Relaxed structures from a DFT study of these cases:
- tricarbonyl(trimethylenemethane)ruthenium adsorbed on a full inhibitor layer of ethanethiol (bound by EtSH → C2H5S* + ½ H2; 6.3 per nm²) on bare Ru(0001)
- the reaction Ru(tmm)(CO)3 → Ru(tmm)(CO)2* + CO* (Ru(tmm)(CO)3 = tricarbonyl(trimethylenemethane)ruthenium) at a full inhibitor layer of ethanethiol (bound by EtSH → C2H5S* + ½ H2; 6.3 per nm²) on bare Ru(0001)
- the reaction Ru(tmm)(CO)3 → C7H5O3Ru* + H* (by C-H scission; Ru(tmm)(CO)3 = tricarbonyl(trimethylenemethane)ruthenium) at a full inhibitor layer of ethanethiol (bound by EtSH → C2H5S* + ½ H2; 6.3 per nm²) on bare Ru(0001)
- the reaction [C2H5S]* + Ru(tmm)(CO)3 → [C2H5S]Ru(tmm)(CO)2* + CO (Ru(tmm)(CO)3 = tricarbonyl(trimethylenemethane)ruthenium) at a full inhibitor layer of ethanethiol (bound by EtSH → C2H5S* + ½ H2; 6.3 per nm²) on bare Ru(0001)
- tricarbonyl(trimethylenemethane)ruthenium adsorbed on a full inhibitor layer of ethanethiol (bound by EtSH → C2H5S* + ½ H2; 6.3 per nm²), less one molecule per cell, on bare Ru(0001)
- the reaction Ru(tmm)(CO)3 → Ru(tmm)(CO)2* + CO* (Ru(tmm)(CO)3 = tricarbonyl(trimethylenemethane)ruthenium) at a full inhibitor layer of ethanethiol (bound by EtSH → C2H5S* + ½ H2; 6.3 per nm²), less one molecule per cell, on bare Ru(0001)
- the reaction Ru(tmm)(CO)3 → C7H5O3Ru* + H* (by C-H scission; Ru(tmm)(CO)3 = tricarbonyl(trimethylenemethane)ruthenium) at a full inhibitor layer of ethanethiol (bound by EtSH → C2H5S* + ½ H2; 6.3 per nm²), less one molecule per cell, on bare Ru(0001)
- the reaction [C2H5S]* + Ru(tmm)(CO)3 → [C2H5S]Ru(tmm)(CO)2* + CO (Ru(tmm)(CO)3 = tricarbonyl(trimethylenemethane)ruthenium) at a full inhibitor layer of ethanethiol (bound by EtSH → C2H5S* + ½ H2; 6.3 per nm²), less one molecule per cell, on bare Ru(0001)

They can include metastable forms and reference structures, such as a clean host or a free molecule. Learned potentials proposed many of the starting structures, and made any amorphous part.

A slab (C25H51O3Ru101S9), relaxed in r2SCAN+rVV10 with the first 50 atoms held:
189
Lattice="13.485 0 0 -6.7425 11.6784 0 0 0 30" pbc="T T F"
Ru 0 1.557 6
Ru 2.697 1.557 6
Ru 5.394 1.557 6
Ru 8.091 1.557 6
Ru 10.788 1.557 6
Ru -1.349 3.893 6
Ru 1.348 3.893 6
Ru 4.045 3.893 6
Ru 6.742 3.893 6
Ru 9.439 3.893 6
Ru -2.697 6.229 6
Ru 0 6.229 6
Ru 2.697 6.229 6
Ru 5.394 6.229 6
Ru 8.091 6.229 6
Ru -4.046 8.564 6
Ru -1.349 8.564 6
Ru 1.348 8.564 6
Ru 4.045 8.564 6
Ru 6.742 8.564 6
Ru -5.394 10.9 6
Ru -2.697 10.9 6
Ru 0 10.9 6
Ru 2.697 10.9 6
Ru 5.394 10.9 6
Ru 1.348 0.779 8.126
Ru 4.045 0.779 8.126
Ru 6.742 0.779 8.126
Ru 9.439 0.779 8.126
Ru 12.136 0.779 8.126
Ru 0 3.114 8.126
Ru 2.697 3.114 8.126
Ru 5.394 3.114 8.126
Ru 8.091 3.114 8.126
Ru 10.788 3.114 8.126
Ru -1.349 5.45 8.126
Ru 1.348 5.45 8.126
Ru 4.045 5.45 8.126
Ru 6.742 5.45 8.126
Ru 9.439 5.45 8.126
Ru -2.697 7.786 8.126
Ru 0 7.786 8.126
Ru 2.697 7.786 8.126
Ru 5.394 7.786 8.126
Ru 8.091 7.786 8.126
Ru -4.046 10.121 8.126
Ru -1.349 10.121 8.126
Ru 1.348 10.121 8.126
Ru 4.045 10.121 8.126
Ru 6.742 10.121 8.126
Ru 10.789 1.547 10.25
Ru -0.01 1.559 10.237
Ru 8.087 1.559 10.247
Ru 1.348 3.887 10.241
Ru 4.051 3.886 10.232
Ru 6.737 3.886 10.234
Ru -2.682 6.215 10.236
Ru -0.008 6.214 10.238
Ru 2.701 6.224 10.236
Ru 5.388 6.233 10.249
Ru 8.092 6.218 10.241
Ru -4.04 8.561 10.222
Ru -1.351 8.557 10.247
Ru 4.048 8.565 10.246
Ru 6.74 8.559 10.231
Ru -2.699 10.9 10.24
Ru -0.001 10.901 10.236
Ru 5.383 10.9 10.245
Ru 2.695 1.559 10.259
Ru 5.393 1.564 10.26
Ru -1.351 3.929 10.303
Ru 9.433 3.891 10.254
Ru 1.356 8.559 10.255
Ru -5.391 10.903 10.252
Ru 2.705 10.898 10.251
Ru 1.331 0.783 12.309
Ru 4 0.755 12.33
Ru 6.726 0.793 12.319
Ru 9.441 0.798 12.324
Ru 12.118 0.76 12.301
Ru -0.001 3.12 12.322
Ru 2.708 3.121 12.323
Ru 5.42 3.11 12.334
Ru 8.1 3.095 12.328
Ru 10.766 3.122 12.311
Ru 6.776 5.425 12.269
Ru 9.38 5.438 12.317
Ru 1.361 5.451 12.278
Ru 4.052 5.466 12.315
Ru -2.709 7.824 12.299
Ru 0.022 7.805 12.31
Ru 2.744 7.805 12.328
Ru 5.427 7.761 12.319
Ru 8.113 7.781 12.283
Ru -4.015 10.134 12.307
Ru -1.336 10.111 12.3
Ru 1.352 10.121 12.303
Ru 4.027 10.125 12.342
Ru 6.742 10.127 12.294
Ru -1.321 5.431 12.619
S -0.151 1.586 14.041
S 4.087 3.924 14.022
S -2.944 6.346 14.012
S 6.844 8.554 13.995
S -0.033 10.901 14.031
S 0.321 6.309 14.068
S 9.322 2.252 14.165
S 3.616 8.815 14.286
S -3.346 11.16 14.288
H -5.564 11.006 15.184
H 7.293 1.675 15.279
H 1.339 3.922 15.416
H 7.254 6.041 15.4
H 5.529 6.414 15.396
H 1.496 8.978 15.388
H 2.376 10.508 15.44
H 4.528 11.621 15.361
C -4.659 11.495 15.542
H 1.908 0.89 15.556
C 8.156 2.253 15.617
H -1.906 9.212 15.572
C 2.464 9.431 15.586
H 7.839 3.291 15.737
H 2.015 6.344 15.702
C -0.846 1.552 15.762
H 11.878 2.336 15.752
C 4.414 3.924 15.843
C 0.977 6.01 15.779
C 6.766 8.11 15.778
C -0.464 10.777 15.837
H 4.566 1.779 15.894
H 5.473 4.172 15.923
C -2.845 6.394 15.853
C 6.476 6.633 15.896
H 10.974 4.276 16.034
H -0.307 8.63 16.026
H -1.198 11.569 15.987
C 12.037 0.205 16.094
H -1.836 6.738 16.083
H 6.047 11.094 16.084
H -0.196 4.261 16.216
C 0.853 4.556 16.162
H 9.296 4.758 16.228
H -3.556 7.169 16.152
H 7.72 8.41 16.217
H 5.963 8.718 16.201
C -1.034 9.423 16.192
H 3.824 4.739 16.267
H -0.037 1.835 16.439
H 0.446 11.014 16.389
H 3.015 2.404 16.46
C 4.09 2.584 16.46
C 10.324 5.045 16.454
H 0.441 6.671 16.466
H 9.158 0.673 16.696
C 8.801 1.69 16.865
H 6.405 6.328 16.943
H -4.007 9.901 16.858
C -4.228 10.97 16.898
C 2.991 9.076 16.963
H 11.588 0.238 17.092
H 1.314 4.383 17.14
H 3.138 7.998 17.065
H 9.653 2.295 17.182
H -1.333 9.407 17.246
H 3.948 9.564 17.159
H -3.33 11.479 17.259
H 4.439 2.541 17.498
H 10.457 5.064 17.541
H -5.024 11.122 17.634
H 8.08 1.666 17.688
H 2.285 9.394 17.739
H 6.443 3.739 18.02
H 7.927 4.806 18.202
C 7.088 4.312 18.676
O 3.279 5.644 18.686
O 7.009 8.299 19.11
C 4.29 5.645 19.224
C 6.603 7.301 19.496
H 5.329 2.825 20.022
C 7.199 3.925 20.047
Ru 5.973 5.608 20.129
H 8.8 5.334 20.442
C 5.995 3.422 20.633
C 7.943 4.828 20.869
H 5.977 3.218 21.696
C 5.322 6.225 21.818
H 7.973 4.658 21.938
O 4.953 6.563 22.846

A slab (C25H51O3Ru101S9), relaxed in r2SCAN+rVV10 with the first 50 atoms held:
189
Lattice="13.485 0 0 -6.7425 11.6784 0 0 0 30" pbc="T T F"
Ru 0 1.557 6
Ru 2.697 1.557 6
Ru 5.394 1.557 6
Ru 8.091 1.557 6
Ru 10.788 1.557 6
Ru -1.349 3.893 6
Ru 1.348 3.893 6
Ru 4.045 3.893 6
Ru 6.742 3.893 6
Ru 9.439 3.893 6
Ru -2.697 6.229 6
Ru 0 6.229 6
Ru 2.697 6.229 6
Ru 5.394 6.229 6
Ru 8.091 6.229 6
Ru -4.046 8.564 6
Ru -1.349 8.564 6
Ru 1.348 8.564 6
Ru 4.045 8.564 6
Ru 6.742 8.564 6
Ru -5.394 10.9 6
Ru -2.697 10.9 6
Ru 0 10.9 6
Ru 2.697 10.9 6
Ru 5.394 10.9 6
Ru 1.348 0.779 8.126
Ru 4.045 0.779 8.126
Ru 6.742 0.779 8.126
Ru 9.439 0.779 8.126
Ru 12.136 0.779 8.126
Ru 0 3.114 8.126
Ru 2.697 3.114 8.126
Ru 5.394 3.114 8.126
Ru 8.091 3.114 8.126
Ru 10.788 3.114 8.126
Ru -1.349 5.45 8.126
Ru 1.348 5.45 8.126
Ru 4.045 5.45 8.126
Ru 6.742 5.45 8.126
Ru 9.439 5.45 8.126
Ru -2.697 7.786 8.126
Ru 0 7.786 8.126
Ru 2.697 7.786 8.126
Ru 5.394 7.786 8.126
Ru 8.091 7.786 8.126
Ru -4.046 10.121 8.126
Ru -1.349 10.121 8.126
Ru 1.348 10.121 8.126
Ru 4.045 10.121 8.126
Ru 6.742 10.121 8.126
Ru 10.792 1.548 10.237
Ru -0.008 1.558 10.234
Ru 8.086 1.559 10.236
Ru 1.346 3.892 10.247
Ru 4.048 3.887 10.235
Ru 6.734 3.889 10.242
Ru 9.427 3.9 10.242
Ru -0.002 6.217 10.226
Ru 2.7 6.223 10.238
Ru 5.389 6.233 10.248
Ru 8.084 6.219 10.24
Ru -4.04 8.553 10.223
Ru -1.36 8.552 10.246
Ru 4.048 8.564 10.245
Ru 6.745 8.561 10.227
Ru -2.698 10.902 10.247
Ru -0.003 10.904 10.235
Ru 2.702 10.89 10.249
Ru 5.385 10.898 10.242
Ru 2.695 1.559 10.26
Ru 5.39 1.562 10.265
Ru -1.346 3.925 10.282
Ru -2.681 6.205 10.266
Ru 1.35 8.559 10.256
Ru -5.389 10.899 10.252
Ru 1.332 0.786 12.306
Ru 3.998 0.751 12.338
Ru 6.733 0.793 12.316
Ru 9.454 0.781 12.305
Ru 12.128 0.758 12.297
Ru -0.006 3.111 12.318
Ru 2.703 3.124 12.323
Ru 5.419 3.109 12.338
Ru 8.087 3.101 12.326
Ru 10.766 3.11 12.294
Ru 1.36 5.445 12.296
Ru 6.775 5.429 12.273
Ru 4.052 5.465 12.313
Ru 9.445 5.482 12.333
Ru -2.71 7.814 12.271
Ru -0.001 7.81 12.31
Ru 2.744 7.806 12.33
Ru 5.426 7.759 12.316
Ru 8.14 7.764 12.294
Ru -4.015 10.127 12.316
Ru -1.34 10.102 12.31
Ru 1.351 10.119 12.303
Ru 4.027 10.123 12.339
Ru 6.745 10.121 12.296
Ru -1.398 5.462 12.636
S -0.146 1.592 14.045
S 4.059 3.933 14.025
S 0.243 6.331 14.017
S 6.848 8.544 13.983
S -0.034 10.942 14.029
S 9.405 2.293 14.055
S 3.604 8.827 14.281
S -3.349 11.139 14.308
S -2.986 5.446 14.406
H -3.824 7.667 14.895
H -2.074 7.586 15.108
H -5.581 10.978 15.187
H 11.207 0.006 15.307
C -3.012 7.064 15.313
H 6.846 2.283 15.439
H 5.505 6.473 15.447
H 1.472 8.988 15.363
H 1.877 0.873 15.538
H 7.23 6.102 15.507
H 2.363 10.509 15.47
C -4.682 11.48 15.544
C 2.442 9.428 15.583
C -0.898 1.599 15.741
H 11.858 2.41 15.694
H 7.455 3.91 15.686
H 0.96 4.084 15.656
C 8.965 2.396 15.85
C 0.434 6.159 15.842
C 6.741 8.181 15.781
C -0.375 11.169 15.842
H 5.607 0.272 15.857
C 4.112 4.087 15.867
C 7.544 2.879 16.032
H 1.431 6.563 16.039
C 6.441 6.712 15.957
H -1.753 9.54 16.025
C 11.939 0.274 16.074
H 5.148 4.337 16.101
H -0.728 4.374 16.071
H 3.478 4.943 16.108
H 5.933 11.148 16.12
H 4.219 1.955 16.165
H 7.69 8.49 16.226
H 5.936 8.814 16.157
H 9.132 1.394 16.251
H 9.691 3.085 16.29
C 0.292 4.713 16.251
H -0.31 6.808 16.308
H 0.549 11.558 16.273
H -0.105 1.87 16.443
H 2.603 2.633 16.371
C 3.664 2.815 16.547
H -0.107 9.133 16.545
C -0.865 9.915 16.532
C -3.21 6.802 16.797
C 2.968 9.03 16.949
H -4.032 9.921 16.902
C -4.263 10.988 16.916
H 11.441 0.337 17.047
H 9.317 6.305 16.975
H 6.347 6.454 17.016
H 3.151 7.954 16.999
H 7.261 2.825 17.088
H -2.423 6.157 17.197
H 3.908 9.538 17.172
H 0.531 4.589 17.311
H -3.375 11.514 17.277
H -3.201 7.739 17.361
H 3.821 2.882 17.629
H -1.131 10.144 17.569
H -5.071 11.148 17.637
H 2.249 9.29 17.734
H 5.916 4.054 18.592
O 2.63 5.778 18.565
H 7.34 5.202 18.749
O 6.191 8.786 18.937
C 6.46 4.764 19.204
C 3.573 5.982 19.182
C 5.775 7.834 19.416
Ru 5.133 6.236 20.257
H 4.592 3.451 20.582
C 6.409 4.635 20.626
H 7.905 6.174 20.944
C 5.158 4.181 21.148
C 7.017 5.707 21.352
C 4.251 7.109 21.712
H 5.012 4.168 22.22
H 6.917 5.73 22.43
O 3.74 7.606 22.606

A slab (C18H45Ru100S9), relaxed in r2SCAN+rVV10 with the first 50 atoms held:
172
Lattice="13.485 0 0 -6.7425 11.6784 0 0 0 25" pbc="T T F"
Ru 0 1.557 6
Ru 2.697 1.557 6
Ru 5.394 1.557 6
Ru 8.091 1.557 6
Ru 10.788 1.557 6
Ru -1.349 3.893 6
Ru 1.348 3.893 6
Ru 4.045 3.893 6
Ru 6.742 3.893 6
Ru 9.439 3.893 6
Ru -2.697 6.229 6
Ru 0 6.229 6
Ru 2.697 6.229 6
Ru 5.394 6.229 6
Ru 8.091 6.229 6
Ru -4.046 8.564 6
Ru -1.349 8.564 6
Ru 1.348 8.564 6
Ru 4.045 8.564 6
Ru 6.742 8.564 6
Ru -5.394 10.9 6
Ru -2.697 10.9 6
Ru 0 10.9 6
Ru 2.697 10.9 6
Ru 5.394 10.9 6
Ru 1.348 0.779 8.126
Ru 4.045 0.779 8.126
Ru 6.742 0.779 8.126
Ru 9.439 0.779 8.126
Ru 12.136 0.779 8.126
Ru 0 3.114 8.126
Ru 2.697 3.114 8.126
Ru 5.394 3.114 8.126
Ru 8.091 3.114 8.126
Ru 10.788 3.114 8.126
Ru -1.349 5.45 8.126
Ru 1.348 5.45 8.126
Ru 4.045 5.45 8.126
Ru 6.742 5.45 8.126
Ru 9.439 5.45 8.126
Ru -2.697 7.786 8.126
Ru 0 7.786 8.126
Ru 2.697 7.786 8.126
Ru 5.394 7.786 8.126
Ru 8.091 7.786 8.126
Ru -4.046 10.121 8.126
Ru -1.349 10.121 8.126
Ru 1.348 10.121 8.126
Ru 4.045 10.121 8.126
Ru 6.742 10.121 8.126
Ru 10.792 1.547 10.239
Ru -0.009 1.558 10.233
Ru 8.087 1.56 10.235
Ru 1.347 3.892 10.245
Ru 4.048 3.887 10.234
Ru 6.733 3.889 10.242
Ru 9.428 3.9 10.243
Ru -0.002 6.217 10.224
Ru 2.7 6.224 10.237
Ru 5.389 6.233 10.248
Ru 8.086 6.22 10.241
Ru -4.041 8.554 10.224
Ru -1.36 8.553 10.245
Ru 4.048 8.564 10.248
Ru 6.745 8.561 10.229
Ru -2.698 10.901 10.247
Ru -0.003 10.904 10.233
Ru 5.386 10.897 10.244
Ru 2.695 1.559 10.259
Ru 5.39 1.563 10.264
Ru -1.347 3.925 10.283
Ru -2.681 6.204 10.268
Ru 1.351 8.559 10.256
Ru -5.389 10.898 10.253
Ru 2.703 10.891 10.251
Ru 1.331 0.785 12.305
Ru 3.998 0.751 12.338
Ru 6.733 0.794 12.314
Ru 9.452 0.781 12.307
Ru 12.127 0.758 12.299
Ru -0.005 3.112 12.316
Ru 2.702 3.123 12.323
Ru 5.418 3.109 12.338
Ru 8.088 3.099 12.324
Ru 10.763 3.11 12.296
Ru 1.362 5.444 12.291
Ru 6.776 5.429 12.272
Ru 4.052 5.464 12.312
Ru 9.446 5.483 12.336
Ru -2.71 7.815 12.271
Ru -0.001 7.812 12.306
Ru 2.744 7.806 12.335
Ru 5.426 7.756 12.317
Ru 8.14 7.765 12.296
Ru -4.015 10.128 12.317
Ru -1.341 10.101 12.31
Ru 1.351 10.12 12.302
Ru 4.028 10.121 12.342
Ru 6.745 10.119 12.298
Ru -1.395 5.459 12.631
S -0.149 1.601 14.044
S 4.057 3.937 14.024
S 0.25 6.336 14.008
S 6.846 8.54 13.989
S -0.034 10.946 14.025
S 9.402 2.3 14.062
S 3.603 8.831 14.29
S -3.348 11.143 14.308
S -2.975 5.458 14.406
H -3.827 7.662 14.942
H -2.066 7.62 15.041
H -5.574 10.982 15.204
H 11.181 0.068 15.326
C -2.977 7.079 15.309
H 1.467 9.017 15.361
H 2.365 10.535 15.443
H 1.873 0.888 15.518
H 6.822 2.291 15.489
H 7.402 3.944 15.513
C -4.676 11.497 15.545
H 1.026 4.128 15.65
H 7.467 6.18 15.562
H 5.715 6.395 15.586
C 2.439 9.456 15.577
C -0.901 1.647 15.739
H 11.866 2.468 15.681
H 5.61 0.294 15.843
C 8.945 2.493 15.847
C 0.501 6.203 15.826
C 6.809 8.217 15.801
C -0.37 11.193 15.835
C 4.108 4.092 15.865
C 7.516 2.969 15.989
H 1.499 6.624 15.973
C 6.65 6.733 16.035
H -1.739 9.558 16.032
C 11.919 0.334 16.087
H 5.138 4.357 16.099
H 3.461 4.939 16.107
H 5.903 11.198 16.137
H 4.245 1.963 16.151
H 9.659 3.217 16.248
H -0.633 4.414 16.171
H 7.74 8.62 16.207
H 5.961 8.79 16.181
H 9.122 1.519 16.308
C 0.394 4.764 16.274
H -0.233 6.854 16.306
H 0.554 11.59 16.259
H -0.104 1.914 16.436
H 2.622 2.614 16.372
C 3.68 2.812 16.543
C -0.857 9.947 16.54
H -0.095 9.168 16.57
C -3.074 6.823 16.804
H -4.003 9.975 16.934
C -4.242 11.041 16.924
H 7.246 3.049 17.048
H 3.11 8.009 17.048
C 2.952 9.087 16.956
H 11.425 0.412 17.062
H 9.473 6.32 17.052
H 6.64 6.505 17.106
H -2.257 6.187 17.154
H 3.904 9.579 17.164
H 0.701 4.66 17.32
H -3.355 11.58 17.264
H -3.034 7.763 17.361
H 3.849 2.876 17.622
H -1.133 10.189 17.571
H -5.043 11.215 17.649
H 2.239 9.394 17.728

A slab (C18H45Ru100S9), relaxed in r2SCAN+rVV10 with the first 50 atoms held:
172
Lattice="13.485 0 0 -6.7425 11.6784 0 0 0 25" pbc="T T F"
Ru 0 1.557 6
Ru 2.697 1.557 6
Ru 5.394 1.557 6
Ru 8.091 1.557 6
Ru 10.788 1.557 6
Ru -1.349 3.893 6
Ru 1.348 3.893 6
Ru 4.045 3.893 6
Ru 6.742 3.893 6
Ru 9.439 3.893 6
Ru -2.697 6.229 6
Ru 0 6.229 6
Ru 2.697 6.229 6
Ru 5.394 6.229 6
Ru 8.091 6.229 6
Ru -4.046 8.564 6
Ru -1.349 8.564 6
Ru 1.348 8.564 6
Ru 4.045 8.564 6
Ru 6.742 8.564 6
Ru -5.394 10.9 6
Ru -2.697 10.9 6
Ru 0 10.9 6
Ru 2.697 10.9 6
Ru 5.394 10.9 6
Ru 1.348 0.779 8.126
Ru 4.045 0.779 8.126
Ru 6.742 0.779 8.126
Ru 9.439 0.779 8.126
Ru 12.136 0.779 8.126
Ru 0 3.114 8.126
Ru 2.697 3.114 8.126
Ru 5.394 3.114 8.126
Ru 8.091 3.114 8.126
Ru 10.788 3.114 8.126
Ru -1.349 5.45 8.126
Ru 1.348 5.45 8.126
Ru 4.045 5.45 8.126
Ru 6.742 5.45 8.126
Ru 9.439 5.45 8.126
Ru -2.697 7.786 8.126
Ru 0 7.786 8.126
Ru 2.697 7.786 8.126
Ru 5.394 7.786 8.126
Ru 8.091 7.786 8.126
Ru -4.046 10.121 8.126
Ru -1.349 10.121 8.126
Ru 1.348 10.121 8.126
Ru 4.045 10.121 8.126
Ru 6.742 10.121 8.126
Ru 8.091 1.542 10.229
Ru -0.012 1.562 10.237
Ru 2.69 1.57 10.243
Ru 5.411 1.56 10.24
Ru 1.348 3.885 10.229
Ru 4.046 3.886 10.222
Ru 6.734 3.902 10.247
Ru 9.432 3.908 10.244
Ru -2.693 6.233 10.233
Ru 5.406 6.235 10.247
Ru -4.051 8.557 10.243
Ru -1.333 8.561 10.249
Ru 4.051 8.576 10.237
Ru -5.404 10.908 10.249
Ru -2.696 10.896 10.229
Ru -0.004 10.9 10.242
Ru 2.713 10.917 10.225
Ru 10.787 1.551 10.256
Ru -1.352 3.905 10.27
Ru 0.01 6.245 10.253
Ru 2.691 6.228 10.253
Ru 8.113 6.206 10.27
Ru 1.333 8.558 10.265
Ru 6.741 8.563 10.255
Ru 5.402 10.902 10.263
Ru 9.438 0.743 12.281
Ru 1.392 0.77 12.325
Ru 4.073 0.778 12.294
Ru 6.767 0.808 12.277
Ru 0.004 3.091 12.325
Ru 2.701 3.138 12.302
Ru 5.413 3.095 12.327
Ru 8.037 3.064 12.287
Ru 10.795 3.092 12.302
Ru 1.332 5.432 12.308
Ru -1.353 5.453 12.316
Ru 4.054 5.454 12.299
Ru 6.742 5.471 12.283
Ru -2.713 7.822 12.301
Ru 2.704 7.775 12.3
Ru 5.382 7.776 12.324
Ru 8.059 7.807 12.317
Ru -4.03 10.132 12.293
Ru -1.325 10.128 12.304
Ru 6.776 10.097 12.343
Ru 1.332 10.188 12.308
Ru 4.031 10.171 12.315
Ru 12.121 0.791 12.353
Ru 9.383 5.433 12.562
Ru 0.069 7.739 12.666
S 4.037 3.887 14.02
S -2.614 6.384 14.021
S 4.012 8.656 14.018
S 2.784 0.017 14.067
S 9.175 3.687 14.102
S 0.003 9.634 14.077
S -0.42 1.809 14.243
S 7.248 8.698 14.32
S 0.598 6.128 14.376
H 6.599 5.036 14.992
H 11.484 3.354 15.241
H 8.125 0.255 15.341
H 6.399 0.614 15.265
H 10.434 1.06 15.338
H 7.966 6.083 15.33
H 2.828 6.242 15.296
H -4.183 9.553 15.291
H -4.332 7.821 15.369
C -4.868 8.747 15.55
C 12.018 2.484 15.619
C 1.863 6.623 15.631
H 1.917 7.711 15.623
H 5.099 10.005 15.603
C 3.533 3.481 15.745
C 8.336 3.996 15.738
C 7.431 5.202 15.685
C 4.276 9.301 15.739
C 7.163 0.056 15.82
C 2.193 0.3 15.794
H 1.835 1.329 15.812
H 3.584 2.396 15.765
H 2.486 3.785 15.801
C 0.107 10.253 15.819
H 7.793 3.07 15.939
C -2.494 6.261 15.88
H -5.424 11.334 15.891
H 3.371 9.866 15.977
C 11.077 1.423 16.147
H -1.885 5.375 16.066
H -0.86 7.64 16.077
H -2.443 8.396 16.192
H -3.506 6.099 16.251
H 0.878 9.66 16.317
H -0.86 10.038 16.275
H -0.746 2.809 16.376
H 5.378 7.563 16.356
H 11.631 0.567 16.541
H 9.137 4.098 16.475
C -1.869 7.51 16.46
H 4.148 0.637 16.672
H 4.466 5.183 16.708
H 7.013 5.414 16.673
C 3.262 0.018 16.829
H 7.191 0.429 16.85
H 5.407 3.69 16.786
C 4.397 4.099 16.82
C 4.606 8.226 16.751
H -3.16 10.654 16.8
H 10.445 1.82 16.947
H 1.213 5.016 16.94
C 1.451 6.081 16.992
H 3.734 7.631 17.01
C 8.102 8.806 16.975
H 7.463 9.677 17.147
H 7.515 7.918 17.215
H 0.568 6.591 17.375
H -1.829 7.437 17.551
H 2.254 6.207 17.724
H 4.989 8.684 17.668
H -4.549 8.857 17.682
H 2.875 0.223 17.832
H 3.973 3.883 17.805
